Relaxed structures: LiAuH2

In LiAuH2, a fraction x of the H atoms was replaced by F. Every composition used one cell of 12 atoms with 6 of these sites, and the atoms and the lattice relaxed.

LiAuH2 (R-3m), relaxed in HSE06:
{"group": "R-3m", "cell": {"a": 3.235, "c": 14.341}, "sites": [["Au", "3b", 0, 0, 0.5], ["H", "6c", 0, 0, 0.3851], ["Li", "3a", 0, 0, 0]]}

LiAuH2 (R-3m), relaxed in PBEsol:
{"group": "R-3m", "cell": {"a": 3.144, "c": 14.145}, "sites": [["Au", "3b", 0, 0, 0.5], ["H", "6c", 0, 0, 0.3834], ["Li", "3a", 0, 0, 0]]}

LiAuH2 (started in R-3m), relaxed in r2SCAN50:
{"group": "C2/m", "cell": {"a": 5.616, "b": 3.243, "c": 5.146, "beta": 111.33}, "sites": [["Au", "2d", 0, 0.5, 0.5], ["H", "4i", 0.1135, 0.5, 0.8412], ["Li", "2a", 0, 0, 0]]}

Li3Au3H4F2 (Cm), relaxed in r2SCAN:
{"group": "Cm", "cell": {"a": 5.521, "b": 9.427, "c": 5.589, "beta": 108.51}, "sites": [["Au", "2a", 0.1749, 0, 0.5162], ["Au", "4b", 0.1465, 0.3363, 0.4525], ["F", "4b", 0.2885, 0.3321, 0.86], ["H", "2a", 0.0887, 0, 0.2041], ["H", "2a", 0.2708, 0, 0.8267], ["H", "4b", 0.0381, 0.3461, 0.1593], ["Li", "2a", 0.2193, 0.5, 0.0164], ["Li", "4b", 0.1501, 0.1761, 0.9965]]}

Li3Au3H4F2 (Cm), relaxed in r2SCAN50:
{"group": "Cm", "cell": {"a": 5.558, "b": 9.517, "c": 5.567, "beta": 108.62}, "sites": [["Au", "2a", 0.16, 0, 0.4845], ["Au", "4b", 0.1858, 0.3367, 0.5451], ["F", "4b", 0.0441, 0.3322, 0.141], ["H", "2a", 0.0673, 0, 0.1747], ["H", "2a", 0.2435, 0, 0.7966], ["H", "4b", 0.2947, 0.3474, 0.838], ["Li", "2a", 0.1082, 0.5, 0.9872], ["Li", "4b", 0.1859, 0.1796, 0.0044]]}

Li3Au3HF5 (Cm), relaxed in PBEsol:
{"group": "Cm", "cell": {"a": 5.07, "b": 8.785, "c": 6.553, "beta": 104.74}, "sites": [["Au", "2a", 0.1682, 0, 0.4956], ["Au", "4b", 0.1696, 0.3339, 0.5066], ["F", "2a", 0.0734, 0, 0.1627], ["F", "4b", 0.0457, 0.3429, 0.1655], ["F", "4b", 0.2836, 0.3326, 0.8464], ["H", "2a", 0.2374, 0, 0.7398], ["Li", "2a", 0.2038, 0.5, 0.0207], ["Li", "4b", 0.1596, 0.1827, 0.0221]]}

Li3Au3HF5 (Cm), relaxed in r2SCAN:
{"group": "Cm", "cell": {"a": 5.135, "b": 8.889, "c": 6.508, "beta": 105.08}, "sites": [["Au", "2a", 0.1632, 0, 0.4983], ["Au", "4b", 0.165, 0.3341, 0.495], ["F", "2a", 0.2602, 0, 0.8365], ["F", "4b", 0.0498, 0.3326, 0.1541], ["F", "4b", 0.2884, 0.3429, 0.8368], ["H", "2a", 0.0918, 0, 0.2525], ["Li", "2a", 0.1282, 0.5, 0.9809], ["Li", "4b", 0.1752, 0.1824, 0.9801]]}

LiAuF2 (R-3m), relaxed in HSE06:
{"group": "R-3m", "cell": {"a": 3.038, "c": 18.551}, "sites": [["Au", "3b", 0, 0, 0.5], ["F", "6c", 0, 0, 0.3896], ["Li", "3a", 0, 0, 0]]}

LiAuF2 (R-3m), relaxed in r2SCAN:
{"group": "R-3m", "cell": {"a": 2.978, "c": 18.642}, "sites": [["Au", "3b", 0, 0, 0.5], ["F", "6c", 0, 0, 0.3892], ["Li", "3a", 0, 0, 0]]}

LiAuF2 (started in R-3m), relaxed in r2SCAN50:
{"group": "C2/m", "cell": {"a": 5.225, "b": 3.017, "c": 6.338, "beta": 105.97}, "sites": [["Au", "2d", 0, 0.5, 0.5], ["F", "4i", 0.1105, 0.5, 0.8318], ["Li", "2a", 0, 0, 0]]}
